Relaxed structures from a DFT study of an O vacancy near the interface of amorphous Al2O3 on amorphous InGaZn4O7

They can include metastable forms and reference structures, such as a clean host or a free molecule. Learned potentials proposed many of the starting structures, and made any amorphous part.

A periodic cell (Al52Ga11In11O154Zn44, charge -2), relaxed in r2SCAN:
272
Lattice="11 0 0 0 11 0 0 0 25.5228" pbc="T T T"
Al 3.596 1.317 0.024
Zn 0.535 1.323 0.202
O 8.604 7.77 0.182
Zn 4.135 4.125 0.308
Al 10.682 4.569 0.329
Zn 5.092 8.639 0.418
Ga 6.615 0.497 0.54
Zn 10.59 7.859 0.534
O 7.009 9.729 0.589
In 7.609 5.835 0.695
O 3.228 8.854 0.763
O 3.097 5.492 1.371
O 6.015 7.202 1.425
Zn 8.615 2.273 1.459
O 3.951 1.798 1.682
O 10.42 1.523 1.806
O 7.734 3.966 2.025
O 6.885 1.344 2.142
O 10.877 4.462 2.101
O 0.836 7.567 2.127
In 7.764 8.448 2.158
In 5.705 3.19 2.418
Zn 4.475 6.495 2.403
Zn 1.416 5.696 2.506
O 8.637 6.549 2.525
Zn 2.36 8.826 2.566
Zn 10.742 10.886 2.827
O 9.557 9.336 3.002
O 1.696 10.633 2.997
Ga 3.054 0.919 3.071
Zn 0.346 2.784 3.154
O 4.841 4.89 3.43
In 8.927 4.801 3.643
Zn 10.546 7.684 3.6
O 3.804 7.901 3.612
O 6.976 9.57 3.698
O 2.172 2.416 3.79
O 4.445 10.969 3.811
Zn 6.376 0.583 3.876
O 5.54 2.458 4.441
O 1.915 5.479 4.427
Zn 5.23 8.997 4.452
O 10.18 3.342 4.679
Ga 8.699 10.006 4.661
O 10.332 0.16 4.808
In 3.356 3.868 4.762
Zn 5.723 5.793 4.911
O 0.97 8.402 4.885
O 9.919 6.346 5.016
Zn 2.622 7.283 5.082
Zn 1.096 10.35 5.217
O 7.557 5.019 5.282
O 7.719 0.435 5.388
O 6.397 7.423 5.598
Zn 4.384 0.649 5.665
In 0.339 4.838 5.77
Zn 9.476 1.62 5.89
Ga 8.174 6.872 5.928
O 8.954 8.684 5.928
O 2.528 0.318 6.133
In 6.497 3.276 6.208
O 4.673 4.65 6.152
O 5.041 9.803 6.233
O 1.895 3.61 6.648
In 10.832 8.026 6.654
O 3.33 7.723 6.826
Zn 6.671 10.805 6.926
Zn 1.556 1.682 6.983
O 5.477 1.483 7.087
O 8.25 2.494 7.156
Zn 5.409 8.157 7.246
Zn 2.983 9.654 7.324
O 0.619 6.217 7.448
O 0.911 9.575 7.465
O 10.759 1.514 7.589
O 8.72 6.827 7.761
Zn 4.709 5.118 8.024
Zn 2.4 6.832 8.23
O 6.282 4.042 8.266
O 6.778 9.614 8.44
Zn 9.742 2.912 8.517
Ga 2.006 3.865 8.514
Zn 4.266 1.219 8.572
O 5.607 6.771 8.565
Zn 0.102 10.877 8.623
Zn 7.03 2.326 8.774
O 2.617 2.163 8.932
Zn 7.326 5.639 8.85
Zn 10.272 5.742 8.91
O 3.904 10.333 8.937
In 8.395 8.503 9.106
O 3.14 5.141 9.175
O 0.433 4.024 9.425
O 8.827 4.494 9.371
O 9.557 10.151 9.69
O 2.416 7.737 9.884
O 5.715 1.411 9.95
O 8.602 2.055 10.077
Zn 5.726 10.245 10.068
O 10.461 7.155 10.249
O 1.191 0.001 10.268
O 7.548 7.12 10.442
Zn 5.55 7.318 10.406
In 2.869 9.643 10.667
Ga 8.589 0.379 10.806
In 2.165 1.737 10.983
Ga 1.103 7.278 11.046
Ga 8.454 3.7 11.091
Zn 3.486 5.144 11.2
O 4.782 8.875 11.269
Ga 5.452 2.488 11.39
O 6.637 3.917 11.372
Zn 0.424 4.428 11.362
Zn 10.815 10.002 11.377
O 7.189 10.403 11.364
O 3.764 3.229 11.644
Zn 9.008 6.965 11.713
O 3.481 0.343 11.835
O 9.625 4.963 11.857
O 4.951 6.162 11.957
O 1.199 8.825 12.045
O 1.714 5.795 12.071
O 9.79 0.416 12.198
O 0.736 2.689 12.178
O 9.392 8.642 12.675
Zn 6.492 5.333 12.755
O 8.472 2.662 12.899
Zn 4.728 7.861 12.973
Zn 7.744 9.591 13.01
O 5.652 1.625 13.139
Ga 10.19 1.985 13.111
Al 4.123 0.566 13.428
O 8 6.237 13.635
Zn 0.02 8.603 13.672
Zn 9.67 5.305 13.792
Zn 4.279 3.318 13.912
O 3.009 7.555 13.887
Al 1.999 6.097 14.001
Ga 7.108 2.447 14.104
Zn 1.566 2.713 14.141
O 6.321 8.325 14.117
O 2.71 4.46 14.239
O 3.2 1.699 14.31
O 6.167 4.089 14.317
O 0.226 6.698 14.251
O 4.219 10.012 14.341
O 0.187 1.283 14.437
O 10.551 3.774 14.402
O 7.207 10.627 14.612
O 1.233 9.65 14.83
Al 2.853 8.949 14.934
Al 7.557 7.323 14.97
Al 5.776 9.765 15.247
Al 0.357 0.015 15.548
O 7.781 1.899 15.764
O 9.002 7.851 15.866
Al 8.116 0.194 15.971
Al 5.879 4.777 16.031
O 4.351 5.721 15.998
O 1.841 6.041 16.012
O 9.706 10.443 15.958
O 4.578 3.271 16.14
Al 10.755 3.798 16.115
Al 2.982 4.436 16.123
Al 0.202 6.723 16.067
O 1.49 3.272 16.261
O 6.834 6.373 16.252
O 5.314 0.176 16.55
O 10.099 5.445 16.608
O 3.17 8.451 16.588
O 6.307 8.903 16.707
O 7.376 4.158 16.967
Al 9.715 8.985 16.964
O 0.897 0.532 17.062
Al 4.816 1.801 17.074
O 0.317 8.218 17.062
O 9.841 2.874 17.233
Al 3.467 6.513 17.371
Al 1.605 2.002 17.513
Al 7.943 2.546 17.514
Al 8.499 5.407 17.51
O 7.718 0.01 17.717
Al 6.391 7.472 17.799
Al 1.905 8.684 17.82
O 3.271 1.535 17.926
O 3.063 4.74 17.912
Al 6.054 10.258 17.977
O 6.141 2.335 18.193
O 4.978 6.596 18.434
O 7.745 6.612 18.586
O 2.374 7.208 18.602
O 9.459 9.436 18.667
O 2.191 10.054 18.848
O 1.074 2.939 18.911
O 8.765 1.906 19.078
Al 10.173 3.081 19.087
O 9.13 4.575 19.072
O 5.993 8.836 19.092
Al 8.914 0.145 19.233
O 5.059 0.13 19.335
Al 3.303 0.36 19.259
Al 2.478 4.189 19.446
Al 5.693 3.099 19.7
O 6.41 4.692 20.032
O 3.888 3.102 20.06
O 1.113 5.28 20.059
Al 8.156 5.619 20.141
Al 5.161 5.946 20.067
O 0.7 8.422 20.144
Al 9.973 8.493 20.054
O 10.649 0.259 20.271
Al 1.995 6.968 20.308
Al 1.152 10.153 20.432
O 9.344 6.963 20.462
O 7.728 10.839 20.549
O 3.535 5.594 20.612
Al 5.028 8.651 20.564
O 2.425 0.423 20.81
Al 6.077 0.357 20.88
O 10.51 3.022 20.927
O 3.294 8.345 20.948
O 5.839 2.079 21.133
O 5.83 7.16 21.197
Al 0.564 4.336 21.415
O 9.44 9.173 21.611
Al 10.734 1.435 21.684
O 5.282 9.982 21.666
Al 4.16 2.633 21.809
O 2.191 3.737 22.04
O 8.298 5.553 22.015
O 1.794 6.672 22.101
Al 8.988 7.309 22.174
Al 8.389 10.502 22.215
O 0.905 10.069 22.371
O 9.215 1.144 22.529
Al 3.248 5.355 22.476
Al 2.317 0.316 22.621
O 4.686 4.114 22.702
Al 2.937 8.089 22.72
O 3.922 1.165 22.783
O 1.059 1.632 22.937
O 10.735 4.846 22.901
O 6.815 0.334 22.966
Al 5.938 7.236 23.108
O 7.612 7.9 23.055
O 4.172 6.841 23.15
O 10.4 7.509 23.245
Al 8.937 4.589 23.315
O 7.521 3.38 23.358
Al 10.599 9.307 23.424
Al 5.051 10.544 23.396
O 3.241 9.828 23.461
Al 7.871 1.659 23.559
Al 0.746 6.359 23.605
Al 1.71 3.301 23.831
Al 6.002 4.234 23.859
O 8.944 9.956 23.88
O 2.223 5.126 24.017
O 5.737 8.869 24.103
O 6.462 5.858 24.245
O 1.926 7.849 24.212
Al 7.712 8.882 24.587
O 3.099 2.802 24.811
Al 2.113 9.515 25.035
O 5.042 0.406 25.066
O 0.407 3.16 25.077
O 9.069 4.729 25.087
O 0.289 9.508 25.107
O 7.965 1.493 25.278
O 2.148 0.323 25.375
O 0.344 6.126 25.386
Zn 2.486 6.568 25.512

A periodic cell (Al52Ga11In11O154Zn44, charge -1, net moment 1 μB), relaxed in r2SCAN:
272
Lattice="11 0 0 0 11 0 0 0 25.5228" pbc="T T T"
O 8.62 7.753 0.199
Al 10.732 4.583 0.356
Zn 0.917 1.491 0.457
Zn 5.074 8.721 0.46
Ga 6.638 0.515 0.574
In 7.62 5.819 0.61
Zn 10.607 7.814 0.599
O 7.039 9.741 0.6
O 3.237 9.084 0.787
Zn 3.754 3.723 0.867
O 2.885 1.62 1.276
O 3.034 5.499 1.447
O 5.987 7.2 1.36
Zn 8.664 2.273 1.451
O 10.501 1.588 1.848
O 7.815 3.988 2.008
O 10.882 4.501 2.131
O 6.941 1.355 2.161
O 0.808 7.595 2.199
In 7.732 8.43 2.165
In 5.775 3.345 2.412
Zn 4.469 6.54 2.405
O 8.581 6.548 2.52
Zn 2.335 8.863 2.53
Zn 1.387 5.752 2.563
Zn 10.643 10.908 2.798
Ga 2.898 0.954 2.986
O 9.512 9.345 3.017
O 1.589 10.614 3.082
Zn 0.344 2.847 3.22
O 4.853 5.065 3.557
O 3.782 7.978 3.6
O 4.386 0.185 3.7
In 8.907 4.849 3.673
Zn 10.537 7.749 3.677
O 6.93 9.598 3.676
O 2.188 2.486 3.832
Zn 6.343 0.686 3.885
O 5.65 2.587 4.415
O 1.922 5.525 4.47
Zn 5.251 8.982 4.458
O 10.172 3.404 4.727
Ga 8.638 10.03 4.659
O 10.269 0.194 4.805
In 3.399 3.935 4.753
Zn 5.702 5.873 5.045
O 9.921 6.367 5.033
O 0.945 8.425 4.974
Zn 2.625 7.346 5.089
Zn 1.058 10.382 5.122
O 7.562 5.088 5.347
O 7.665 0.45 5.396
Zn 4.277 0.638 5.612
O 6.401 7.5 5.673
In 0.35 4.886 5.783
Zn 9.436 1.609 5.925
O 8.955 8.706 5.906
Ga 8.173 6.91 5.964
O 2.44 0.286 6.151
In 6.481 3.308 6.236
O 4.651 4.651 6.224
O 4.981 9.843 6.176
O 1.853 3.623 6.663
In 10.797 8.053 6.727
O 3.326 7.741 6.849
Zn 6.586 10.854 6.913
O 5.374 1.513 7.017
Zn 1.524 1.699 6.979
O 8.223 2.493 7.179
Zn 5.375 8.229 7.292
Zn 2.9 9.656 7.354
O 0.609 6.221 7.468
O 10.733 1.513 7.605
O 0.896 9.494 7.652
O 8.759 6.906 7.79
Zn 4.705 5.128 8.087
Zn 2.387 6.851 8.249
O 6.286 4.062 8.295
O 6.716 9.635 8.415
Zn 9.74 2.918 8.543
Ga 1.991 3.866 8.523
Zn 4.248 1.224 8.554
O 5.613 6.792 8.577
Zn 0.091 10.901 8.663
Zn 7.039 2.358 8.808
O 2.595 2.162 8.928
Zn 7.328 5.668 8.878
Zn 10.271 5.758 8.945
O 3.882 10.338 8.931
In 8.334 8.556 9.14
O 3.116 5.143 9.19
O 0.416 4.023 9.431
O 8.82 4.509 9.372
O 9.533 10.171 9.702
O 5.708 1.419 9.931
O 2.456 7.713 9.923
O 8.604 2.069 10.098
Zn 5.693 10.268 10.083
O 1.177 0.014 10.306
O 10.482 7.155 10.279
Zn 5.532 7.325 10.419
O 7.544 7.133 10.453
In 2.855 9.646 10.673
Ga 8.581 0.395 10.831
In 2.173 1.741 10.992
Ga 8.453 3.713 11.108
Ga 1.121 7.277 11.072
Zn 3.482 5.145 11.215
O 4.777 8.885 11.278
O 7.189 10.382 11.346
Ga 5.448 2.489 11.386
O 6.633 3.919 11.372
Zn 0.424 4.428 11.372
Zn 10.798 9.998 11.404
O 3.762 3.228 11.63
Zn 9.017 6.967 11.716
O 3.51 0.349 11.814
O 9.626 4.969 11.86
O 4.952 6.161 11.96
O 1.717 5.783 12.084
O 1.202 8.832 12.055
O 9.776 0.42 12.222
O 0.74 2.69 12.177
O 9.395 8.647 12.672
Zn 6.488 5.33 12.766
O 8.478 2.674 12.905
Zn 4.725 7.86 12.978
Zn 7.737 9.58 13.008
O 5.667 1.619 13.126
Ga 10.197 1.996 13.122
Al 4.14 0.555 13.415
O 8.002 6.229 13.637
Zn 0.017 8.592 13.684
Zn 9.675 5.304 13.799
Zn 4.293 3.304 13.925
O 3.009 7.547 13.887
Al 2.007 6.086 14.008
Ga 7.116 2.438 14.106
Zn 1.582 2.705 14.143
O 6.318 8.3 14.127
O 2.727 4.449 14.24
O 3.214 1.687 14.297
O 6.173 4.077 14.323
O 0.233 6.688 14.254
O 4.225 10.002 14.326
O 0.203 1.283 14.435
O 10.565 3.772 14.395
O 7.204 10.604 14.609
O 1.235 9.645 14.824
Al 2.854 8.948 14.924
Al 7.565 7.312 14.975
Al 5.771 9.746 15.251
Al 0.363 0.01 15.541
O 7.783 1.877 15.761
O 9.009 7.851 15.854
Al 8.119 0.171 15.964
Al 5.887 4.75 16.04
O 4.379 5.716 15.992
O 1.858 6.031 16.009
O 9.715 10.436 15.953
Al 10.769 3.79 16.11
Al 2.998 4.424 16.122
Al 0.216 6.71 16.07
O 4.582 3.249 16.151
O 1.504 3.26 16.266
O 6.903 6.338 16.286
O 5.319 0.152 16.549
O 10.098 5.438 16.602
O 3.182 8.463 16.58
O 6.294 8.872 16.708
O 7.361 4.123 16.98
Al 9.728 8.976 16.953
O 0.907 0.51 17.058
Al 4.809 1.769 17.082
O 0.33 8.209 17.054
O 9.851 2.857 17.212
Al 3.482 6.517 17.356
Al 1.613 1.978 17.515
Al 7.953 2.519 17.514
Al 8.472 5.406 17.474
O 7.729 10.964 17.709
Al 6.424 7.467 17.817
Al 1.915 8.698 17.811
O 3.27 1.498 17.945
O 3.09 4.739 17.902
Al 6.059 10.233 17.975
O 6.144 2.292 18.204
O 5.005 6.586 18.423
O 7.777 6.607 18.625
O 2.381 7.213 18.579
O 9.452 9.358 18.667
O 1.081 2.921 18.913
O 2.158 10.046 18.881
O 9.106 4.536 19.039
O 8.792 1.862 19.052
Al 10.174 3.062 19.059
O 6.048 8.816 19.106
Al 8.934 0.098 19.226
O 5.043 0.085 19.335
Al 3.281 0.338 19.311
Al 2.503 4.178 19.425
Al 5.661 3.047 19.699
O 3.876 3.06 20.047
O 1.139 5.268 20.031
Al 9.951 8.356 20.027
O 6.4 4.646 20.068
Al 8.154 5.559 20.127
Al 5.168 5.937 20.05
O 0.68 8.383 20.175
O 10.65 0.229 20.272
Al 2.018 6.961 20.286
Al 1.136 10.12 20.478
O 7.733 10.862 20.532
O 3.542 5.596 20.572
O 9.391 6.794 20.588
Al 5.07 8.623 20.568
Al 6.079 0.329 20.846
O 2.44 0.358 20.896
O 10.48 3.041 20.904
O 3.339 8.316 20.908
O 5.808 2.036 21.149
O 5.864 7.114 21.217
Al 0.617 4.298 21.367
O 9.296 9.076 21.507
Al 10.728 1.443 21.646
O 5.34 9.952 21.667
Al 4.129 2.635 21.835
O 2.287 3.748 22.003
O 8.08 5.379 22.07
O 1.817 6.699 22.073
Al 8.998 7.38 22.216
Al 8.407 10.469 22.179
Al 3.316 5.353 22.441
O 0.854 10.06 22.442
O 9.256 1.063 22.521
O 4.836 4.167 22.515
Al 2.972 8.071 22.684
Al 2.237 0.324 22.762
O 1.04 1.759 22.828
O 10.786 4.873 22.831
O 3.9 1.18 22.904
Al 6.519 4.527 22.902
O 6.852 0.278 23.005
O 4.187 6.83 23.146
O 7.621 7.807 23.144
O 7.735 3.275 23.228
Al 5.923 7.239 23.189
Al 9.105 4.487 23.295
O 10.422 7.537 23.261
O 3.333 9.733 23.396
Al 5.099 10.482 23.396
Al 7.938 1.577 23.578
Al 0.784 6.39 23.581
Al 10.644 9.313 23.576
Al 1.752 3.343 23.791
O 2.22 5.15 23.944
O 8.97 9.902 23.858
O 5.769 8.85 24.142
O 6.426 5.729 24.185
O 1.989 7.814 24.225
Al 7.727 8.873 24.619
O 2.074 0.325 24.746
O 3.259 2.941 24.668
Al 2.148 9.485 24.963
O 5.055 0.378 25.108
Al 3.542 1.285 25.127
O 0.545 3.218 25.123
O 9.137 4.696 25.057
O 0.339 9.44 25.222
O 7.991 1.491 25.296
O 0.379 6.13 25.376
Zn 2.552 6.42 25.437

A periodic cell (Al52Ga11In11O154Zn44, charge +1, net moment 1 μB), relaxed in r2SCAN:
272
Lattice="11 0 0 0 11 0 0 0 25.5228" pbc="T T T"
Zn 0.546 1.314 0.206
O 8.608 7.767 0.181
Al 10.74 4.591 0.349
Zn 5.104 8.696 0.435
Ga 6.661 0.522 0.54
Zn 10.608 7.864 0.527
In 7.625 5.844 0.579
O 7.037 9.751 0.601
Zn 3.506 3.873 0.836
O 3.233 8.85 0.755
Zn 8.635 2.316 1.431
O 3.018 5.588 1.447
O 6.018 7.187 1.386
O 3.791 1.927 1.602
O 10.435 1.574 1.818
O 7.781 4.019 2.003
O 6.885 1.395 2.137
O 10.881 4.502 2.128
In 7.752 8.445 2.149
O 0.784 7.655 2.164
Zn 4.487 6.562 2.42
In 5.791 3.289 2.503
Zn 1.337 5.822 2.535
O 8.67 6.59 2.527
Zn 2.336 8.889 2.542
Zn 10.736 10.912 2.829
O 1.675 10.7 2.923
Ga 3.004 0.986 3.044
O 9.513 9.401 2.988
Zn 0.324 2.826 3.169
O 4.797 4.966 3.478
Zn 10.479 7.752 3.625
O 3.773 7.961 3.606
In 8.925 4.865 3.65
O 6.926 9.589 3.664
O 4.409 0.08 3.785
O 2.169 2.502 3.785
Zn 6.347 0.621 3.865
O 5.609 2.515 4.446
O 1.889 5.537 4.441
Zn 5.226 9.001 4.456
Ga 8.647 10.039 4.624
O 10.182 3.413 4.699
O 10.294 0.208 4.801
In 3.316 3.939 4.782
O 0.902 8.42 4.918
Zn 5.682 5.821 4.979
O 9.912 6.347 5.05
Zn 2.583 7.367 5.073
O 7.538 5.06 5.289
Zn 0.975 10.345 5.348
O 7.679 0.445 5.383
O 6.364 7.451 5.627
Zn 4.328 0.625 5.669
In 0.336 4.881 5.76
O 8.935 8.681 5.829
Zn 9.443 1.598 5.93
Ga 8.134 6.905 5.946
O 2.474 0.314 6.144
In 6.486 3.284 6.23
O 4.634 4.643 6.183
O 5.012 9.816 6.209
O 1.833 3.633 6.639
In 10.746 7.991 6.688
O 3.292 7.75 6.824
Zn 6.632 10.823 6.923
Zn 1.553 1.688 7.029
O 5.425 1.494 7.056
O 8.236 2.5 7.16
Zn 5.39 8.207 7.284
O 0.593 6.193 7.446
O 0.818 9.583 7.431
Zn 2.922 9.654 7.353
O 10.741 1.522 7.588
O 8.778 6.937 7.759
Zn 4.706 5.12 8.06
Zn 2.389 6.828 8.219
O 6.282 4.056 8.26
O 6.745 9.603 8.414
Zn 9.74 2.9 8.549
Ga 1.99 3.873 8.514
Zn 4.263 1.217 8.58
O 5.612 6.777 8.556
Zn 0.083 10.89 8.644
Zn 7.03 2.353 8.802
O 2.59 2.158 8.876
Zn 7.321 5.653 8.888
O 3.874 10.333 8.926
Zn 10.258 5.748 8.958
O 3.115 5.154 9.154
In 8.347 8.542 9.201
O 8.813 4.494 9.349
O 0.411 4.025 9.406
O 9.55 10.169 9.676
O 2.365 7.761 9.844
O 5.722 1.398 9.939
O 8.596 2.057 10.074
Zn 5.699 10.246 10.075
O 1.185 0.001 10.261
O 10.441 7.177 10.25
O 7.538 7.085 10.445
Zn 5.529 7.298 10.409
In 2.858 9.632 10.681
Ga 8.585 0.386 10.816
In 2.172 1.723 10.971
Ga 1.089 7.285 11.044
Ga 8.444 3.695 11.104
Zn 3.476 5.123 11.228
O 6.622 3.917 11.342
O 4.774 8.86 11.255
O 7.226 10.312 11.3
Ga 5.436 2.486 11.382
Zn 0.426 4.412 11.367
Zn 10.811 10.012 11.409
O 3.734 3.202 11.528
Zn 8.999 6.951 11.741
O 3.505 0.334 11.806
O 9.627 4.954 11.834
O 4.948 6.147 11.945
O 1.71 5.787 12.033
O 1.205 8.83 12.038
O 9.78 0.428 12.199
O 0.743 2.677 12.152
O 9.407 8.648 12.649
Zn 6.482 5.314 12.76
O 8.469 2.654 12.871
Zn 4.742 7.847 12.978
Zn 7.75 9.577 13.01
O 5.661 1.621 13.113
Ga 10.199 1.998 13.125
Al 4.142 0.535 13.408
O 8.011 6.224 13.608
Zn 0.021 8.582 13.676
Zn 9.676 5.277 13.783
O 3.012 7.533 13.855
Zn 4.323 3.272 14.008
Al 2.005 6.076 13.988
Ga 7.127 2.426 14.097
Zn 1.595 2.681 14.124
O 6.339 8.295 14.117
O 2.738 4.436 14.197
O 0.22 6.664 14.208
O 3.223 1.666 14.295
O 6.197 4.072 14.319
O 4.237 9.981 14.317
O 0.226 1.245 14.4
O 10.532 3.721 14.376
O 7.212 10.611 14.595
O 1.244 9.613 14.824
Al 2.866 8.92 14.915
Al 7.588 7.301 14.964
Al 5.788 9.739 15.247
Al 0.371 10.988 15.53
O 7.799 1.875 15.749
O 9.057 7.817 15.832
O 9.72 10.414 15.946
Al 8.132 0.167 15.957
Al 5.902 4.755 16.039
O 4.383 5.713 15.972
O 1.836 6.015 15.958
Al 0.189 6.702 16.032
O 4.593 3.249 16.136
Al 10.76 3.762 16.093
Al 2.978 4.445 16.094
O 1.503 3.254 16.231
O 6.91 6.336 16.268
O 5.331 0.142 16.543
O 10.099 5.408 16.573
O 3.203 8.417 16.567
O 6.349 8.875 16.704
O 0.912 0.503 17.043
O 7.374 4.119 16.989
Al 9.74 8.957 16.955
Al 4.827 1.768 17.066
O 0.338 8.181 17.052
O 9.857 2.837 17.22
Al 3.519 6.513 17.356
Al 1.619 1.974 17.48
Al 7.965 2.505 17.514
Al 8.5 5.388 17.473
O 7.742 10.99 17.709
Al 6.44 7.458 17.808
Al 1.927 8.655 17.793
O 3.281 1.51 17.916
O 3.083 4.745 17.872
Al 6.078 10.232 17.971
O 6.151 2.3 18.191
O 5.038 6.549 18.417
O 7.8 6.602 18.605
O 2.421 7.197 18.591
O 9.451 9.356 18.669
O 2.183 10.02 18.837
O 1.095 2.919 18.882
O 8.793 1.873 19.079
Al 10.194 3.047 19.071
O 9.146 4.539 19.056
O 6.019 8.806 19.098
Al 8.941 0.104 19.226
Al 3.299 0.324 19.242
O 5.059 0.093 19.322
Al 2.487 4.157 19.373
Al 5.688 3.079 19.677
O 3.899 3.118 20.03
O 1.166 5.246 20.043
Al 9.967 8.379 20.041
O 6.429 4.675 20.107
Al 8.177 5.574 20.11
Al 5.175 5.953 20.067
O 0.696 8.367 20.151
O 10.661 0.217 20.256
Al 2.038 6.944 20.296
Al 1.151 10.107 20.413
O 7.736 10.832 20.536
O 3.555 5.64 20.613
O 9.372 6.833 20.581
Al 5.048 8.655 20.573
O 2.427 0.394 20.803
Al 6.085 0.353 20.838
O 10.561 2.999 20.928
O 3.309 8.367 20.94
O 5.841 2.071 21.121
O 5.834 7.147 21.24
Al 0.656 4.29 21.391
O 9.387 9.101 21.568
Al 10.774 1.395 21.665
O 5.309 9.99 21.671
Al 4.163 2.677 21.804
O 2.301 3.721 22.059
O 8.122 5.434 22.099
O 1.815 6.68 22.095
Al 8.98 7.356 22.225
Al 8.406 10.474 22.184
O 0.901 10.065 22.381
O 9.279 1.069 22.524
O 4.845 4.198 22.541
Al 3.322 5.385 22.474
Al 2.334 0.321 22.607
Al 2.921 8.126 22.695
O 3.93 1.197 22.805
O 1.089 1.653 22.94
Al 6.536 4.574 22.887
O 10.815 4.853 22.857
O 6.853 0.315 22.99
O 7.599 7.87 23.11
O 7.745 3.307 23.213
O 4.153 6.899 23.203
Al 5.9 7.295 23.177
Al 9.125 4.497 23.299
O 10.4 7.509 23.283
Al 5.085 10.57 23.386
Al 7.945 1.607 23.549
Al 10.633 9.311 23.469
O 3.261 9.848 23.456
Al 0.787 6.385 23.604
Al 1.787 3.312 23.824
O 8.968 9.93 23.864
O 2.264 5.147 24.01
O 5.751 8.905 24.13
O 6.427 5.778 24.176
O 1.912 7.884 24.196
Al 7.724 8.903 24.599
O 3.243 2.87 24.762
Al 2.129 9.534 25.023
O 5.079 0.405 25.089
O 0.536 3.19 25.136
O 9.14 4.694 25.069
O 0.303 9.542 25.148
O 2.164 0.351 25.322
O 8.008 1.514 25.278
Al 3.625 1.317 25.442
O 0.389 6.142 25.396
Zn 2.631 6.581 25.417
